Relaxed surfaces of Sc2MnAl3 (R-3m)

Miller indices refer to the conventional cell with roughly a = 5.3 Å, c = 12.9 Å. A slab's termination, or an adsorbate's site, needn't be the most stable one. Unless it was free, the lattice is the bulk crystal's, which may come from another functional.

A (10-11) slab (12 Al, 4 Mn and 8 Sc atoms, net moment 1.9 μB), relaxed in r2SCAN with the first 12 atoms held:
24
Lattice="5.2762 0 0 -2.5435 4.6227 0 0 0 30.7147" pbc="T T F"
Al 2.428 0.123 11.815
Mn 5.067 0.123 11.792
Al 3.795 2.436 11.815
Sc 1.125 2.454 13.437
Al -1.478 3.993 13.992
Sc 3.738 0.909 14.546
Al 1.068 0.927 16.168
Mn -0.204 3.24 16.191
Al 2.435 3.24 16.168
Sc 3.656 0.958 17.789
Al 1.06 2.492 18.351
Sc -1.536 4.027 18.913
Al -0.134 1.65 7.463
Mn 2.491 1.646 7.482
Al 1.222 3.945 7.463
Sc -1.426 3.962 9.012
Al 3.802 0.871 9.635
Sc 1.207 2.406 10.193
Al -0.345 1.747 20.55
Mn 2.298 1.76 20.555
Al 1.036 4.082 20.55
Sc -1.608 4.07 22.035
Al 3.592 0.995 22.832
Sc 1.007 2.524 23.093

A (10-11) slab (12 Al, 4 Mn and 8 Sc atoms, net moment 1.5 μB), relaxed in r2SCAN with the first 12 atoms held:
24
Lattice="5.2762 0 0 -2.5435 4.6227 0 0 0 30.7391" pbc="T T F"
Sc 1.125 2.454 11.817
Al -1.478 3.993 12.371
Sc 3.738 0.909 12.926
Al 1.068 0.927 14.548
Al 2.435 3.24 14.548
Mn -0.204 3.24 14.571
Sc 3.656 0.958 16.168
Al 1.06 2.492 16.73
Sc -1.536 4.027 17.293
Al -0.315 1.745 18.913
Mn 2.325 1.745 18.89
Al 1.052 4.058 18.913
Sc -1.435 3.967 7.618
Al 3.786 0.881 7.863
Sc 1.191 2.415 8.673
Mn 5.092 0.109 10.144
Al 2.459 0.116 10.171
Al 3.817 2.412 10.171
Sc -1.621 4.078 20.536
Al 3.588 0.998 21.078
Sc 1.016 2.519 21.702
Al 2.251 0.211 23.245
Mn 4.909 0.217 23.246
Al 3.633 2.548 23.245

A (02-21) slab (60 Al, 20 Mn and 40 Sc atoms), relaxed in r2SCAN:
120
Lattice="9.0839 0 0 -2.7118 20.4788 0 0 0 26.3098" pbc="T T F"
Mn 7.769 6.033 7.584
Mn 1.871 16.273 7.584
Sc 1.674 2.235 8.444
Sc 3.258 7.424 8.395
Sc 4.86 12.474 8.444
Sc 6.444 17.663 8.395
Al 8.37 0.218 8.512
Al 0.96 5.28 8.483
Al 6.264 7.905 8.527
Al 2.472 10.457 8.512
Al 4.146 15.52 8.483
Al 0.366 18.144 8.527
Al 4.627 2.723 8.64
Al 5.47 5.301 8.569
Al -1.271 12.962 8.64
Al -0.427 15.541 8.569
Al 3.877 0.257 8.654
Al 7.063 10.496 8.654
Sc 0.183 8.333 8.948
Sc 3.369 18.572 8.948
Sc 7.693 3.24 8.952
Sc 1.795 13.479 8.952
Mn 3.198 4.62 9.724
Mn 4.778 9.725 9.671
Mn 6.384 14.859 9.724
Mn -1.12 19.964 9.671
Sc 6.197 0.875 10.597
Sc 7.791 5.978 10.598
Sc 0.3 11.114 10.597
Sc 1.893 16.218 10.598
Al 0.112 1.336 10.847
Al 1.709 6.467 10.828
Al 2.517 9.032 10.826
Al 3.299 11.575 10.847
Al 4.895 16.707 10.828
Al 5.703 19.272 10.826
Al 0.909 3.909 10.852
Al 5.474 3.896 10.858
Al 7.068 9.015 10.854
Al -0.424 14.135 10.858
Al 4.095 14.148 10.852
Al 1.17 19.254 10.854
Sc 4.741 6.932 11.126
Sc -1.157 17.172 11.126
Sc 3.122 1.82 11.196
Sc 6.308 12.059 11.196
Mn 7.727 3.211 12.019
Mn 0.255 8.314 12.004
Mn 1.829 13.451 12.019
Mn 3.441 18.553 12.004
Sc 3.226 4.584 12.853
Sc 4.821 9.708 12.863
Sc 6.412 14.823 12.853
Sc -1.077 19.947 12.863
Al 2.527 7.62 13.144
Al 7.051 7.616 13.144
Al 1.153 17.855 13.144
Al 5.713 17.859 13.144
Al 0.897 2.489 13.166
Al 5.456 2.493 13.165
Al 6.254 5.055 13.155
Al -1.237 10.174 13.155
Al -0.442 12.733 13.165
Al 4.083 12.729 13.166
Al 0.356 15.294 13.155
Al 1.949 20.414 13.155
Sc 7.686 0.402 13.447
Sc 1.788 10.641 13.447
Sc 0.197 5.525 13.456
Sc 3.383 15.765 13.456
Mn 3.168 1.795 14.306
Mn 4.78 6.898 14.291
Mn 6.354 12.035 14.306
Mn -1.118 17.137 14.291
Sc 0.302 8.289 15.114
Sc 3.488 18.529 15.114
Sc 7.766 3.177 15.183
Sc 1.868 13.416 15.183
Al 0.906 1.077 15.484
Al 5.439 1.094 15.455
Al 1.714 3.642 15.482
Al 2.515 6.2 15.458
Al 7.033 6.213 15.452
Al 3.311 8.774 15.463
Al -0.459 11.333 15.455
Al 4.092 11.316 15.484
Al 4.9 13.881 15.482
Al 5.701 16.44 15.458
Al 1.135 16.453 15.452
Al 6.497 19.013 15.463
Sc 4.716 4.131 15.712
Sc 6.31 9.234 15.712
Sc -1.182 14.37 15.712
Sc 0.412 19.474 15.712
Mn 7.729 0.384 16.639
Mn 0.225 5.489 16.586
Mn 1.832 10.624 16.639
Mn 3.411 15.729 16.586
Sc 3.24 1.776 17.362
Sc 4.814 6.869 17.358
Sc 6.426 12.015 17.362
Sc -1.084 17.109 17.358
Al 7.037 4.808 17.741
Al 7.88 7.387 17.67
Al -0.454 9.853 17.655
Al 1.139 15.047 17.741
Al 1.982 17.626 17.67
Al 2.732 20.092 17.655
Al 6.243 2.204 17.783
Al 2.464 4.829 17.827
Al 4.137 9.891 17.798
Al 0.345 12.444 17.783
Al 5.65 15.068 17.827
Al -1.761 20.131 17.798
Sc 0.166 2.686 17.915
Sc 1.749 7.874 17.866
Sc 3.352 12.925 17.915
Sc 4.935 18.113 17.866
Mn 4.738 4.076 18.725
Mn -1.16 14.315 18.725

A (01-12) slab (36 Al, 12 Mn and 24 Sc atoms), relaxed in r2SCAN:
72
Lattice="5.2762 0 0 0.0199 21.4473 0 0 0 26.1739" pbc="T T F"
Al 0.064 8.019 7.485
Mn 2.794 8.029 7.522
Al 0.074 18.743 7.485
Mn 2.804 18.753 7.522
Sc 4.126 5.411 8.486
Sc 4.139 10.648 8.471
Sc 4.136 16.135 8.486
Sc 4.149 21.372 8.471
Al 1.482 1.381 9.304
Al 1.462 3.956 9.334
Al 1.448 6.653 9.329
Al 1.46 9.387 9.318
Al 1.492 12.104 9.304
Al 1.472 14.68 9.334
Al 1.458 17.377 9.329
Al 1.47 20.11 9.318
Sc 4.126 8.004 10.248
Sc 4.136 18.727 10.248
Sc 4.169 2.66 10.311
Sc 4.179 13.384 10.311
Mn 0.195 0.002 11.171
Al 2.848 0.003 11.174
Mn 0.179 5.325 11.216
Al 2.827 5.312 11.203
Mn 0.205 10.726 11.171
Al 2.858 10.727 11.174
Mn 0.189 16.048 11.216
Al 2.837 16.036 11.203
Sc 1.528 2.65 12.203
Sc 1.537 8.022 12.168
Sc 1.538 13.374 12.203
Sc 1.547 18.745 12.168
Al 4.201 1.314 13.087
Al 4.194 3.989 13.118
Al 4.206 6.675 13.087
Al 4.218 9.362 13.056
Al 4.211 12.037 13.087
Al 4.204 14.713 13.118
Al 4.216 17.399 13.087
Al 4.228 20.086 13.056
Sc 1.598 5.329 14.006
Sc 1.608 10.701 13.971
Sc 1.608 16.053 14.006
Sc 1.618 21.424 13.971
Al 0.278 2.624 15
Mn 2.931 2.625 15.003
Al 0.309 8.039 14.971
Mn 2.957 8.026 14.958
Al 0.288 13.348 15
Mn 2.941 13.349 15.003
Mn 2.967 18.75 14.958
Al 0.319 18.763 14.971
Sc 4.286 5.347 15.926
Sc 4.243 10.691 15.863
Sc 4.296 16.071 15.926
Sc 4.253 21.415 15.863
Al 1.688 6.698 16.845
Al 1.674 9.395 16.84
Al 1.698 17.422 16.845
Al 1.684 20.119 16.84
Al 1.644 1.247 16.87
Al 1.676 3.964 16.856
Al 1.654 11.97 16.87
Al 1.686 14.688 16.856
Sc 4.273 2.703 17.703
Sc 4.286 7.94 17.688
Sc 4.283 13.427 17.703
Sc 4.296 18.663 17.688
Mn 0.342 5.322 18.652
Al 3.072 5.332 18.689
Mn 0.352 16.046 18.652
Al 3.082 16.056 18.689

A (11-23) slab (36 Al, 12 Mn and 24 Sc atoms), relaxed in r2SCAN:
72
Lattice="5.2762 0 0 0.2091 17.7356 0 0 0 28.5343" pbc="T T F"
Al 3.992 16.594 7.658
Sc 3.946 3.712 8.401
Sc 1.418 12.485 8.399
Al 1.327 5.412 8.525
Al 4.05 14.196 8.517
Al 5.179 0.824 8.582
Mn 2.592 0.874 8.646
Al 2.622 9.614 8.595
Mn 5.311 9.661 8.627
Sc 1.431 15.787 8.89
Sc 3.975 6.879 8.958
Al 1.282 2.887 9.678
Al 4.019 11.705 9.675
Sc 1.347 7.681 10.655
Sc 4.077 16.56 10.657
Al 2.642 4.873 10.838
Mn 5.283 4.873 10.786
Mn 2.74 13.712 10.78
Al 5.393 13.721 10.805
Al 1.254 0.443 10.877
Al 3.98 9.278 10.89
Sc 3.945 2.044 11.107
Sc 1.42 10.876 11.092
Al 4.012 6.857 12.019
Al 1.472 15.724 11.987
Sc 1.332 2.835 12.864
Sc 4.083 11.693 12.856
Mn 5.256 0.006 13.141
Al 4.024 4.431 13.11
Al 1.485 13.292 13.09
Al 2.615 0 13.153
Mn 2.734 8.869 13.173
Al 5.373 8.86 13.164
Sc 1.416 6.033 13.425
Sc 4.148 14.9 13.387
Al 4.007 2.006 14.267
Al 1.473 10.873 14.267
Sc 4.075 6.846 15.147
Sc 1.531 15.714 15.109
Al 0.123 4.012 15.381
Mn 2.758 4.005 15.393
Al 1.462 8.455 15.444
Mn 0.213 12.878 15.361
Al 2.85 12.887 15.37
Al 4.199 17.316 15.424
Sc 1.406 1.177 15.671
Sc 4.14 10.054 15.678
Al 1.475 6.023 16.547
Al 4.211 14.89 16.515
Sc 4.069 1.967 17.427
Sc 1.527 10.871 17.441
Al 4.242 12.468 17.644
Al 1.484 3.568 17.658
Al 2.83 8.026 17.729
Al 0.305 16.874 17.696
Mn 2.94 16.874 17.748
Mn 0.207 8.035 17.754
Sc 4.146 5.187 17.877
Sc 1.6 14.066 17.88
Al 1.456 1.124 18.857
Al 4.204 10.042 18.859
Sc 1.516 5.96 19.644
Sc 4.248 14.868 19.576
Mn 0.146 3.137 19.888
Al 0.325 12.133 19.94
Mn 2.913 12.086 19.908
Al 2.835 3.187 19.953
Al 4.173 7.551 20.017
Al 1.619 16.335 20.009
Sc 4.068 0.299 20.134
Sc 1.529 9.262 20.135
Al 4.231 5.153 20.875

A (21-31) slab (36 Al, 12 Mn and 24 Sc atoms), relaxed in r2SCAN:
72
Lattice="5.2762 0 0 0.5875 23.1633 0 0 0 25.3394" pbc="T T F"
Al 4.489 18.059 7.57
Sc 1.335 1.426 7.894
Sc 4.308 12.983 7.893
Al 5.377 4.227 8.337
Al 4.199 9.973 8.325
Al 3.065 15.853 8.292
Al 1.805 21.559 8.3
Mn 2.734 4.185 8.385
Mn 0.411 15.82 8.362
Sc 1.809 18.556 8.962
Sc 4.159 6.99 9.064
Al 1.686 13.713 9.126
Al 4.007 2.1 9.168
Sc 4.443 20.441 9.401
Sc 1.539 8.943 9.474
Al 1.461 5.851 9.959
Mn 2.951 11.598 10.037
Mn 5.86 23.157 10.038
Al 0.293 11.563 10.098
Al 4.37 17.356 10.078
Al 3.208 23.117 10.074
Sc 1.412 2.696 10.715
Sc 4.37 14.298 10.691
Al 4.203 9.458 10.936
Al 1.838 21.008 10.903
Sc 4.068 4.607 11.135
Sc 1.729 16.187 11.143
Al 3.996 1.512 11.795
Mn 0.197 7.304 11.795
Al 2.832 7.323 11.803
Al 1.688 13.118 11.795
Mn 3.102 18.879 11.811
Al 5.746 18.896 11.802
Sc 1.614 10.068 12.442
Sc 4.506 21.61 12.406
Al 1.463 5.178 12.67
Al 4.395 16.759 12.67
Sc 1.313 0.287 12.898
Sc 4.284 11.909 12.934
Al 0.095 3.033 13.537
Mn 2.729 3.052 13.544
Al 4.207 8.843 13.544
Mn 0.412 14.64 13.528
Al 3.045 14.623 13.537
Al 1.826 20.401 13.544
Sc 4.136 5.749 14.205
Sc 1.785 17.332 14.196
Al 4 0.897 14.404
Al 1.676 12.511 14.436
Sc 1.514 7.659 14.625
Sc 4.421 19.221 14.648
Al 3.221 21.956 15.241
Al 0.306 10.402 15.265
Mn 2.931 10.362 15.301
Al 4.42 16.162 15.261
Mn 0.563 21.921 15.303
Al 1.466 4.505 15.38
Sc 1.388 1.413 15.866
Sc 4.348 13.078 15.938
Al 4.196 8.256 16.172
Al 1.828 19.806 16.213
Sc 4.044 3.366 16.276
Sc 1.706 14.962 16.377
Al 4.004 0.383 17.015
Al 2.826 6.129 17.002
Mn 0.193 6.171 16.954
Al 1.709 11.96 17.04
Al 0.449 17.665 17.048
Mn 3.103 17.698 16.977
Sc 1.593 8.93 17.446
Sc 4.483 20.536 17.447
Al 4.301 15.459 17.769

A (11-20) slab (48 Al, 16 Mn and 32 Sc atoms), relaxed in r2SCAN with the first 48 atoms held:
96
Lattice="9.0839 0 0 -2.7118 17.4366 0 0 0 24.2984" pbc="T T F"
Mn 4.536 0.02 10.135
Sc 0.051 1.617 10.135
Al 3.067 2.18 10.135
Sc 6.084 2.742 10.135
Mn 1.599 4.339 10.135
Sc 6.179 5.984 10.135
Al 0.119 6.539 10.135
Sc 3.143 7.093 10.135
Mn 7.723 8.738 10.135
Sc 3.238 10.336 10.135
Al 6.254 10.898 10.135
Sc 0.186 11.46 10.135
Mn 4.785 13.058 10.135
Sc 0.281 14.702 10.135
Al 3.305 15.257 10.135
Sc 6.329 15.812 10.135
Al -0.671 4.362 11.477
Al 3.871 4.362 11.478
Al 0.908 8.715 11.477
Al 5.45 8.715 11.478
Al -2.027 13.08 11.478
Al 2.515 13.08 11.477
Al -0.448 17.434 11.478
Al 4.094 17.434 11.477
Mn 9.078 0.02 12.82
Sc 4.593 1.617 12.82
Al 7.609 2.18 12.82
Sc 1.542 2.742 12.82
Mn 6.141 4.339 12.82
Sc 1.637 5.984 12.82
Al 4.661 6.539 12.82
Sc 7.685 7.093 12.82
Mn 3.181 8.738 12.82
Sc -1.304 10.336 12.82
Al 1.712 10.898 12.82
Sc 4.728 11.46 12.82
Mn 0.243 13.058 12.82
Sc 4.823 14.702 12.82
Al -1.237 15.257 12.82
Sc 1.787 15.812 12.82
Al -0.671 4.362 14.163
Al 3.871 4.362 14.162
Al 0.908 8.715 14.163
Al 5.45 8.715 14.162
Al -2.027 13.08 14.162
Al 2.515 13.08 14.163
Al -0.448 17.434 14.162
Al 4.094 17.434 14.163
Al 7.609 2.18 7.418
Al 1.712 10.898 7.418
Mn -0.002 0.01 7.503
Mn 6.137 4.349 7.503
Al 4.661 6.539 7.469
Mn 3.184 8.728 7.503
Mn 0.239 13.067 7.503
Al -1.237 15.257 7.469
Sc 4.666 1.663 7.627
Sc 1.469 2.696 7.627
Sc 1.69 6.011 7.628
Sc 7.631 7.066 7.628
Sc -1.232 10.381 7.627
Sc 4.655 11.415 7.627
Sc 4.876 14.73 7.628
Sc 1.733 15.784 7.628
Al 2.321 0.021 8.7
Al 3.814 4.338 8.7
Al -0.63 4.381 8.714
Al 0.867 8.697 8.714
Al 5.507 8.739 8.7
Al 2.556 13.099 8.714
Al 7.001 13.057 8.7
Al 4.053 17.415 8.714
Mn 4.529 0.008 15.539
Sc 0.08 1.618 15.51
Sc 6.055 2.741 15.51
Mn 1.606 4.351 15.539
Sc 6.216 5.984 15.49
Sc 3.105 7.094 15.49
Mn 7.715 8.727 15.539
Sc 3.266 10.336 15.51
Sc 0.157 11.46 15.51
Mn 4.792 13.069 15.539
Sc 0.318 14.702 15.49
Sc 6.291 15.812 15.49
Al 0.119 6.539 15.647
Al 3.305 15.257 15.647
Al 3.067 2.18 15.678
Al 6.254 10.898 15.678
Al 6.888 0.173 16.764
Al 8.331 4.187 16.764
Al 3.96 4.544 16.77
Al 5.361 8.534 16.77
Al 0.99 8.891 16.764
Al 2.433 12.905 16.764
Al -1.938 13.262 16.77
Al -0.537 17.252 16.77

A (20-25) slab (72 Al, 24 Mn and 48 Sc atoms), relaxed in r2SCAN:
144
Lattice="14.0665 0 0 -1.7513 17.5591 0 0 0 25.2274" pbc="T T F"
Mn 9.214 0.116 7.532
Mn 1.305 8.895 7.532
Sc 5.066 3.008 7.843
Sc 11.224 11.787 7.843
Sc 8.16 7.399 7.873
Sc 0.251 16.179 7.873
Al 6.566 0.287 8.278
Al 13.576 0.352 8.281
Al 8.133 2.538 8.258
Al 2.581 4.727 8.256
Al 9.577 4.778 8.343
Al 11.109 6.967 8.335
Al 5.667 9.131 8.281
Al 12.724 9.067 8.278
Al 0.224 11.317 8.258
Al 8.739 13.506 8.256
Al 1.668 13.557 8.343
Al 3.2 15.747 8.335
Sc 11.16 1.972 8.975
Sc 0.214 6.43 8.983
Sc 3.251 10.752 8.975
Sc 6.371 15.21 8.983
Mn 4.11 0.444 9.213
Mn 7.176 4.78 9.195
Mn 10.267 9.223 9.213
Mn -0.733 13.56 9.195
Sc 0.226 3.106 9.376
Sc 3.25 7.544 9.384
Sc 6.384 11.885 9.376
Sc 9.408 16.323 9.384
Al 11.765 4.882 9.886
Al 3.856 13.661 9.886
Al 4.667 4.908 10.017
Al 6.213 7.121 10.035
Al 10.825 13.687 10.017
Al 12.37 15.901 10.035
Al 1.591 0.502 10.074
Al 8.609 0.54 10.067
Al 3.147 2.72 10.055
Al 0.7 9.32 10.067
Al 7.748 9.282 10.074
Al 9.305 11.5 10.055
Sc 6.165 2.229 10.64
Sc 12.322 11.008 10.64
Sc 9.226 6.63 10.695
Sc 1.317 15.41 10.695
Mn 2.174 4.997 10.838
Mn 8.332 13.777 10.838
Mn 13.158 0.647 10.871
Mn 5.25 9.426 10.871
Sc 9.21 3.389 11.112
Sc 12.286 7.767 11.133
Sc 1.301 12.168 11.112
Sc 4.377 16.547 11.133
Al 12.232 2.923 11.719
Al -0.297 5.102 11.698
Al 1.235 7.307 11.746
Al 4.323 11.702 11.719
Al 5.86 13.881 11.698
Al 7.393 16.087 11.746
Al 3.65 0.725 11.802
Al 10.673 0.723 11.757
Al 6.727 5.106 11.772
Al 2.764 9.502 11.757
Al 9.807 9.505 11.802
Al -1.182 13.886 11.772
Sc 1.183 2.434 12.346
Sc 4.268 6.822 12.338
Sc 7.34 11.213 12.346
Sc 10.425 15.601 12.338
Mn 11.288 5.195 12.572
Mn 3.379 13.974 12.572
Mn 8.191 0.831 12.655
Mn 0.282 9.61 12.655
Sc 4.23 3.592 12.882
Sc 7.302 7.983 12.89
Sc 10.387 12.371 12.882
Sc -0.606 16.763 12.89
Al 1.763 5.3 13.426
Al 7.92 14.08 13.426
Al 5.71 0.924 13.53
Al 12.753 0.919 13.455
Al 7.248 3.103 13.508
Al 8.806 5.303 13.47
Al 10.335 7.498 13.481
Al 4.844 9.699 13.455
Al 11.868 9.703 13.53
Al -0.661 11.882 13.508
Al 0.897 14.082 13.47
Al 2.426 16.277 13.481
Sc 10.269 2.637 14.116
Sc 13.351 7.038 14.095
Sc 2.36 11.416 14.116
Sc 5.442 15.817 14.095
Mn 3.238 1.028 14.389
Mn 6.321 5.379 14.356
Mn 9.396 9.808 14.389
Mn 12.478 14.158 14.356
Sc 2.344 8.175 14.532
Sc 8.502 16.954 14.532
Sc 13.315 3.797 14.587
Sc 5.406 12.576 14.587
Al 0.745 1.118 15.21
Al 2.266 3.305 15.172
Al 3.822 5.523 15.154
Al 10.87 5.485 15.16
Al 5.358 7.684 15.192
Al 6.903 9.897 15.21
Al 8.423 12.085 15.172
Al 2.961 14.265 15.16
Al 9.98 14.303 15.154
Al 11.515 16.463 15.192
Al 7.714 1.144 15.341
Al -0.195 9.923 15.341
Sc 8.32 7.261 15.844
Sc 0.411 16.041 15.844
Sc 5.187 2.92 15.851
Sc 11.344 11.699 15.851
Mn 12.303 1.245 16.033
Mn 1.303 5.582 16.015
Mn 4.394 10.025 16.033
Mn 7.461 14.361 16.015
Sc 11.357 8.375 16.244
Sc 3.448 17.154 16.244
Sc 8.319 4.053 16.252
Sc 0.41 12.833 16.252
Al 9.902 1.248 16.884
Al 5.903 5.674 16.947
Al 12.913 5.738 16.95
Al 0.461 7.838 16.893
Al 1.993 10.027 16.884
Al 5.004 14.518 16.95
Al 12.06 14.453 16.947
Al 6.619 16.617 16.893
Al 2.831 1.299 16.972
Al 11.347 3.488 16.97
Al 8.989 10.078 16.972
Al 3.438 12.267 16.97
Sc 0.346 3.018 17.384
Sc 3.411 7.406 17.355
Sc 6.504 11.797 17.384
Sc 9.568 16.185 17.355
Mn 10.265 5.91 17.696
Mn 2.356 14.689 17.696

A (12-32) slab (84 Al, 28 Mn and 56 Sc atoms), relaxed in r2SCAN:
168
Lattice="13.8879 0 0 -3.6989 18.0705 0 0 0 26.7597" pbc="T T F"
Al 5.669 1.427 7.522
Al 3.82 10.463 7.522
Mn 12.776 1.327 7.628
Mn 10.927 10.362 7.628
Sc 3.391 3.247 8.049
Sc 1.541 12.282 8.049
Sc 9.409 7.843 8.058
Sc 7.559 16.878 8.058
Al -1.465 8.361 8.231
Al -3.314 17.396 8.231
Al 10.353 1.728 8.295
Al 6.38 3.859 8.328
Al 2.578 6.217 8.329
Al 8.504 10.764 8.295
Al 4.53 12.894 8.328
Al 0.728 15.252 8.329
Sc 3.329 0.018 8.749
Sc 1.479 9.054 8.749
Sc 9.294 4.489 8.851
Sc 7.445 13.525 8.851
Al 6.965 6.293 9.078
Mn 0.014 6.413 9.139
Al 5.115 15.329 9.078
Mn -1.835 15.448 9.139
Al 0.959 1.791 9.15
Mn 7.826 1.829 9.154
Al -0.891 10.827 9.15
Mn 5.976 10.864 9.154
Sc 4.52 8.235 9.537
Sc 2.671 17.27 9.537
Sc 12.388 3.621 9.631
Sc 10.539 12.657 9.631
Al 11.376 6.535 9.866
Al 9.526 15.57 9.866
Al 5.364 2.119 10.037
Al 1.46 4.364 9.995
Al 7.468 8.869 9.975
Al 3.514 11.154 10.037
Al -0.39 13.4 9.995
Al 5.619 17.905 9.975
Sc 12.261 0.528 10.43
Sc 4.392 5.037 10.42
Sc 10.412 9.563 10.43
Sc 2.543 14.072 10.42
Al 1.989 6.833 10.843
Mn 8.902 6.81 10.787
Mn 7.053 15.846 10.787
Al 0.14 15.868 10.843
Mn 2.886 2.302 10.853
Al 9.849 2.305 10.851
Mn 1.036 11.337 10.853
Al 7.999 11.34 10.851
Sc 7.393 4.097 11.3
Sc -0.481 8.621 11.276
Sc 5.544 13.133 11.3
Sc -2.33 17.656 11.276
Al 6.402 7.044 11.633
Al 4.553 16.079 11.633
Al 4.336 0.285 11.69
Al 0.419 2.546 11.695
Al 10.369 4.792 11.68
Al 2.486 9.321 11.69
Al -1.431 11.582 11.695
Al 8.519 13.827 11.68
Sc 7.316 0.949 12.089
Sc -0.561 5.484 12.062
Sc 5.467 9.985 12.089
Sc -2.411 14.519 12.062
Mn 3.937 7.312 12.54
Al 10.877 7.277 12.489
Mn 2.088 16.347 12.54
Al 9.027 16.312 12.489
Al 4.861 2.766 12.556
Mn 11.825 2.768 12.557
Al 3.012 11.801 12.556
Mn 9.976 11.803 12.557
Sc 10.288 0.04 12.963
Sc 2.421 4.576 12.984
Sc 8.439 9.076 12.963
Sc 0.571 13.611 12.984
Al 13.258 0.738 13.38
Al 9.343 3.001 13.393
Al 5.39 5.256 13.38
Al 1.436 7.511 13.367
Al 11.409 9.774 13.38
Al 7.494 12.036 13.393
Al 3.54 14.291 13.38
Al -0.414 16.546 13.367
Sc 2.34 1.436 13.797
Sc 8.358 5.936 13.776
Sc 0.491 10.472 13.797
Sc 6.509 14.971 13.776
Mn 6.842 3.2 14.22
Mn -1.046 7.744 14.203
Al 5.918 7.746 14.204
Mn 4.992 12.236 14.22
Mn -2.896 16.779 14.203
Al 4.068 16.781 14.204
Al -0.098 3.235 14.27
Al -1.947 12.27 14.27
Sc 5.312 0.527 14.67
Sc 11.34 5.028 14.698
Sc 3.463 9.562 14.67
Sc 9.491 14.063 14.698
Al 8.293 1.191 15.07
Al 4.377 3.468 15.127
Al 0.41 5.72 15.079
Al 10.36 7.966 15.065
Al 6.443 10.227 15.07
Al 2.528 12.503 15.127
Al -1.439 14.755 15.079
Al 8.511 17.001 15.065
Sc 11.26 1.891 15.483
Sc 3.386 6.414 15.459
Sc 9.41 10.926 15.483
Sc 1.536 15.45 15.459
Al 8.79 3.679 15.917
Al 0.93 8.207 15.909
Mn 7.893 8.21 15.907
Al 6.94 12.715 15.917
Al -0.919 17.242 15.909
Mn 6.044 17.245 15.907
Mn 1.877 3.702 15.973
Mn 0.028 12.737 15.973
Sc 0.367 0.949 16.329
Sc 6.387 5.475 16.34
Sc -1.482 9.984 16.329
Sc 4.537 14.51 16.34
Al 5.415 8.393 16.723
Al 3.566 17.428 16.723
Al 3.311 1.642 16.785
Al 9.319 6.147 16.765
Al 1.461 10.678 16.785
Al 7.47 15.183 16.765
Al -0.597 3.977 16.893
Al -2.446 13.012 16.893
Sc 12.279 6.891 17.129
Sc 10.429 15.926 17.129
Sc 6.259 2.277 17.223
Sc 4.409 11.312 17.223
Mn 10.765 4.099 17.621
Mn 2.953 8.683 17.605
Al 9.82 8.721 17.609
Mn 8.915 13.135 17.621
Mn 1.104 17.718 17.605
Al 7.971 17.756 17.609
Al 3.814 4.218 17.682
Al 1.965 13.254 17.682
Sc 1.485 6.022 17.909
Sc -0.365 15.058 17.909
Sc 9.3 1.458 18.01
Sc 7.45 10.494 18.01
Al 8.201 4.295 18.43
Al 4.399 6.653 18.431
Al 6.352 13.331 18.43
Al 2.55 15.688 18.431
Al 12.244 2.151 18.528
Al 0.426 8.783 18.465
Al 10.394 11.187 18.528
Al -1.424 17.819 18.465
Sc 1.37 2.669 18.702
Sc 7.388 7.265 18.71
Sc -0.479 11.705 18.702
Sc 5.539 16.3 18.71
Mn 13.74 0.15 19.132
Mn 11.891 9.185 19.132
Al 6.959 0.049 19.238
Al 5.11 9.084 19.238

A (01-15) slab (36 Al, 12 Mn and 24 Sc atoms), relaxed in r2SCAN with the first 24 atoms held:
72
Lattice="5.37 0 0 0 17.6462 0 0 0 27.5347" pbc="T T F"
Sc 0 5.662 11.938
Sc 2.685 14.485 11.938
Mn 2.685 4.042 12.228
Al 1.343 8.472 12.238
Al 4.027 8.472 12.238
Mn 0 12.865 12.228
Al 1.342 17.295 12.238
Al 4.028 17.295 12.238
Sc 0 2.472 12.53
Sc 2.685 11.295 12.53
Al 2.685 6.443 13.353
Al 0 15.266 13.353
Sc 2.685 1.59 14.175
Sc 0 10.413 14.175
Mn 0 0.021 14.477
Al 1.343 4.413 14.468
Al 4.027 4.413 14.468
Mn 2.685 8.844 14.477
Al 1.342 13.237 14.468
Al 4.028 13.237 14.468
Sc 0 7.224 14.767
Sc 2.685 16.047 14.767
Al 0 2.38 15.597
Al 2.685 11.203 15.597
Sc 2.685 4.965 7.582
Sc 0 13.788 7.582
Mn 0 3.206 7.719
Mn 2.685 12.029 7.719
Al 1.384 7.842 7.776
Al 3.986 7.842 7.776
Al 1.301 16.665 7.776
Al 4.069 16.665 7.776
Sc 2.685 1.722 8.09
Sc 0 10.545 8.09
Al 0 5.746 8.776
Al 2.685 14.569 8.776
Sc 0 0.919 9.728
Sc 2.685 9.742 9.728
Al 1.343 3.716 9.985
Al 4.027 3.716 9.985
Mn 0 8.153 9.968
Al 1.342 12.539 9.985
Al 4.028 12.539 9.985
Mn 2.685 16.976 9.968
Sc 2.685 6.51 10.268
Sc 0 15.334 10.268
Al 2.685 1.681 11.123
Al 0 10.504 11.123
Sc 2.685 6.383 16.446
Sc 0 15.206 16.446
Al 1.341 0.351 16.742
Al 4.029 0.351 16.742
Mn 0 4.758 16.689
Al 1.344 9.175 16.742
Al 4.026 9.175 16.742
Mn 2.685 13.581 16.689
Sc 2.685 3.135 16.945
Sc 0 11.958 16.945
Al 0 7.136 17.907
Al 2.685 15.959 17.907
Sc 0 2.391 18.716
Sc 2.685 11.214 18.716
Al 1.357 5.07 18.911
Al 4.013 5.07 18.911
Al 1.328 13.893 18.911
Al 4.042 13.893 18.911
Mn 2.685 0.736 18.993
Mn 0 9.559 18.993
Sc 2.685 7.96 19.147
Sc 0 16.783 19.147
Al 2.685 3.055 19.941
Al 0 11.878 19.941
